Relaxed structures: P3121 GaPO4(10-10) on Pca21 HfO2(210)

1 cell of GaPO4(10-10) on 1 of HfO2(210), with [1-210] along [001]; the film is strained by +4.0% and +2.5% in the plane and −1.9% along its normal. The learned potential PET-MAD placed the film on the substrate, for up to three pairs of terminations. DFT then relaxed up to 6 Å on each side of the interface, with the rest of the substrate held and the rest of the film rigid, and the same atoms of each slab alone.

The interface (15 Ga, 32 Hf, 124 O and 15 P atoms), relaxed in r2SCAN+rVV10:
186
Lattice="5.0371 0 0 0 11.3077 0 0 0 56" pbc="T T F"
O 1.145 0.818 7.148
O 0.89 6.325 7.149
Hf 0.137 10.591 7.819
O 1.354 8.991 7.932
Hf 2.059 5.002 7.975
O 0.923 3.382 8.116
O 3.919 8.879 8.089
O 3.427 3.358 8.195
O 3.421 0.025 8.506
Hf 2.258 1.742 8.538
Hf 0.121 7.396 8.658
O 3.447 6.15 8.863
Hf 2.619 9.496 9.525
O 0.901 10.839 9.627
O 0.978 5.498 9.668
Hf 4.829 3.634 9.811
O 1.148 2.039 10.239
O 3.681 1.97 10.437
O 1.318 8.009 10.362
O 3.848 7.971 10.549
O 3.191 4.414 10.856
Hf 2.591 6.344 10.886
Hf 4.982 0.486 11.209
O 3.268 10.613 11.161
Hf 2.443 2.752 11.944
O 0.644 3.852 11.876
Hf 0.015 8.207 12.229
O 0.719 10.094 12.237
O 1.261 6.49 12.544
O 1.261 1.196 12.732
O 3.779 6.416 12.685
O 3.779 1.123 12.873
O 3.213 8.821 13.152
Hf 2.522 10.729 13.177
O 3.213 3.809 13.486
Hf 0.003 4.918 13.48
O 0.694 8.252 14.247
Hf 2.522 7.142 14.253
Hf 0.003 1.331 14.556
O 0.694 3.239 14.581
O 1.261 10.938 14.86
O 1.261 5.644 15.048
O 3.779 10.864 15.001
O 3.779 5.571 15.189
O 3.213 1.961 15.468
Hf 2.522 3.869 15.493
O 3.213 8.257 15.803
Hf 0.003 9.366 15.796
Hf 2.522 0.283 16.57
O 0.694 1.392 16.563
Hf 0.003 5.779 16.872
O 0.694 7.687 16.897
O 1.261 4.078 17.176
O 3.779 4.004 17.317
O 1.261 10.092 17.364
O 3.779 10.018 17.505
O 3.213 6.409 17.785
Hf 2.522 8.317 17.809
O 3.213 1.397 18.119
Hf 0.003 2.506 18.112
Hf 2.522 4.73 18.886
O 0.694 5.839 18.879
O 0.694 0.827 19.213
Hf 0.003 10.227 19.188
O 1.261 8.525 19.492
O 3.779 8.452 19.634
O 1.261 3.232 19.68
O 3.773 3.152 19.858
O 3.217 10.862 20.138
Hf 2.521 1.452 20.15
Hf 5.003 6.921 20.407
O 3.189 5.818 20.456
Hf 2.489 9.197 21.196
O 0.684 10.297 21.244
Hf 0.056 3.314 21.492
O 0.706 5.238 21.479
O 1.288 1.651 21.799
O 1.196 7.71 21.943
O 3.803 1.608 22.013
O 3.716 7.619 22.107
Hf 2.41 5.964 22.502
O 3.449 4.12 22.658
Hf 5.021 0.104 22.857
O 3.259 10.13 22.864
O 0.852 3.442 23.481
Hf 2.582 2.262 23.665
Hf 4.908 7.832 23.731
O 1.016 6.234 23.988
O 0.778 9.642 23.997
O 3.564 6.266 24.248
O 1.29 0.798 24.262
O 3.772 0.665 24.493
Hf 4.619 4.579 24.506
Hf 2.471 10.503 24.769
O 3.307 3.311 25.176
O 3.487 8.762 25.195
O 0.726 4.815 26.244
O 0.407 7.386 26.327
Ga 3.671 7.858 26.702
P 1.115 6.121 26.857
O 2.629 6.359 26.995
O 2.124 10.445 27.127
O 0.581 6.033 28.333
O 3.72 8.875 28.276
P 2.787 10.1 28.428
O 3.576 0.001 29.004
Ga 1.733 5.638 29.583
O 1.75 9.7 29.588
O 3.358 6.429 29.677
O 1.668 3.939 30.118
O 0.673 1.679 30.448
Ga 4.116 0.783 30.527
O 0.635 7.025 30.724
P 1.619 2.713 31.043
P 4.131 6.736 30.96
Ga 1.797 8.623 31.023
O 3.011 2.1 31.204
O 3.444 7.942 31.606
O 4.051 5.453 31.792
O 4.308 10.718 31.753
O 1.173 3.225 32.437
O 1.026 9.102 32.608
Ga 0.176 4.677 32.944
P 0.159 10.328 32.943
O 1.028 0.243 33.28
O 1.168 6.132 33.449
O 4.289 9.895 34.1
O 4.168 4.013 34.281
O 3.422 1.609 34.607
O 3.158 7.062 34.598
Ga 1.735 0.928 34.816
P 1.721 6.576 34.811
P 4.242 2.772 35.19
Ga 4.25 8.418 35.184
O 0.643 2.285 35.401
O 0.901 7.738 35.397
O 1.651 5.333 35.716
O 1.77 10.759 35.9
O 3.692 3.225 36.551
O 3.544 9.102 36.722
Ga 2.695 4.677 37.058
P 2.678 10.328 37.057
O 3.547 0.243 37.394
O 3.686 6.132 37.563
O 1.771 9.895 38.214
O 1.65 4.013 38.395
O 0.904 1.609 38.721
O 0.64 7.062 38.712
Ga 4.254 0.928 38.93
P 4.239 6.576 38.925
P 1.723 2.772 39.304
Ga 1.731 8.418 39.298
O 3.161 2.285 39.515
O 3.419 7.738 39.511
O 4.17 5.333 39.829
O 4.288 10.759 40.014
O 1.173 3.225 40.665
O 1.026 9.102 40.836
Ga 0.176 4.677 41.172
P 0.159 10.328 41.17
O 1.028 0.243 41.508
O 1.168 6.132 41.676
O 4.301 9.915 42.345
O 4.21 3.948 42.519
O 3.518 1.532 42.705
O 3.127 7.065 42.861
Ga 1.859 0.737 43.055
P 1.695 6.568 43.06
P 4.254 2.692 43.379
Ga 4.202 8.453 43.475
O 0.744 2.351 43.709
O 0.803 7.651 43.657
O 1.674 5.314 43.953
O 1.724 10.637 44.127
O 3.55 3.018 44.715
Ga 1.848 3.781 44.844
O 3.44 9.011 44.991
O 3.648 0.163 45.39
P 2.615 10.262 45.398
O 1.387 3.889 46.532
O 1.86 10.119 46.637
Ga 3.961 1.268 46.741
O 0.67 1.547 46.798
P 1.38 2.71 47.608
O 2.863 2.222 47.719
O 0.76 3.108 48.859

The strained slab of P3121 GaPO4(10-10) alone (15 Ga, 60 O and 15 P atoms), relaxed in r2SCAN+rVV10:
90
Lattice="5.0371 0 0 0 11.3077 0 0 0 38.4" pbc="T T F"
O 0.881 6.02 7.404
P 1.119 6.7 8.661
O 0.386 8.079 8.874
O 2.613 6.986 9.051
Ga 3.738 8.333 9.385
O 2.696 9.925 9.537
O 0.64 5.802 9.929
P 3.009 10.079 11.032
O 3.48 0.207 11.311
O 4.045 8.96 11.261
Ga 1.575 5.634 11.392
O 3.258 6.302 11.677
O 1.778 9.81 11.971
O 1.46 4.062 12.276
O 0.699 1.705 12.635
O 0.48 6.987 12.677
Ga 4.082 0.966 12.832
P 3.983 6.644 12.98
P 1.55 2.842 13.2
Ga 1.599 8.515 13.211
O 2.998 2.359 13.355
O 3.246 7.774 13.703
O 3.988 5.373 13.83
O 4.174 10.793 13.936
O 1.046 3.263 14.6
O 0.898 9.139 14.771
Ga 0.049 4.715 15.107
P 0.032 10.365 15.105
O 0.901 0.281 15.443
O 1.04 6.17 15.611
O 4.162 9.932 16.262
O 4.041 4.051 16.444
O 3.295 1.646 16.77
O 3.031 7.1 16.761
Ga 1.608 0.966 16.979
P 1.593 6.614 16.974
Ga 4.122 8.456 17.347
P 4.114 2.81 17.353
O 0.515 2.323 17.564
O 0.773 7.776 17.56
O 1.524 5.37 17.878
O 1.642 10.796 18.062
O 3.564 3.263 18.714
O 3.417 9.139 18.885
Ga 2.567 4.715 19.221
P 2.551 10.365 19.219
O 3.419 0.281 19.557
O 3.559 6.17 19.725
O 1.643 9.932 20.376
O 1.522 4.051 20.558
O 0.776 1.646 20.884
O 0.512 7.1 20.874
Ga 4.127 0.966 21.093
P 4.112 6.614 21.087
P 1.596 2.81 21.467
Ga 1.604 8.456 21.461
O 3.034 2.323 21.678
O 3.292 7.776 21.674
O 4.043 5.37 21.992
O 4.161 10.796 22.176
O 1.046 3.263 22.828
O 0.898 9.139 22.999
Ga 0.049 4.715 23.334
P 0.032 10.365 23.333
O 0.901 0.281 23.671
O 1.04 6.17 23.839
O 4.174 9.953 24.508
O 4.083 3.986 24.682
O 3.39 1.57 24.868
O 3 7.103 25.024
Ga 1.732 0.775 25.218
P 1.567 6.606 25.223
P 4.127 2.729 25.542
Ga 4.075 8.491 25.637
O 0.676 7.688 25.82
O 0.616 2.388 25.872
O 1.547 5.352 26.116
O 1.596 10.675 26.29
O 3.422 3.056 26.877
Ga 1.72 3.819 27.007
O 3.312 9.049 27.154
O 3.521 0.2 27.553
P 2.488 10.3 27.56
O 1.259 3.927 28.695
O 1.732 10.157 28.8
Ga 3.834 1.306 28.904
O 0.542 1.585 28.961
P 1.252 2.747 29.771
O 2.735 2.26 29.881
O 0.632 3.145 31.021
